Relaxed crystal structures

AsS2 (C2), relaxed in r2SCAN:
{"group": "C2", "cell": {"a": 14.298, "b": 4.26, "c": 11.685, "beta": 120.92}, "sites": [["As", "4c", 0.1357, 0.0644, 0.4484], ["As", "4c", 0.1808, -0.0342, 0.0535], ["S", "4c", 0.0305, 0.2874, 0.9373], ["S", "4c", 0.083, 0.3874, 0.5638], ["S", "4c", 0.1772, 0.8209, 0.8658], ["S", "4c", 0.2087, 0.4196, 0.3651]]}
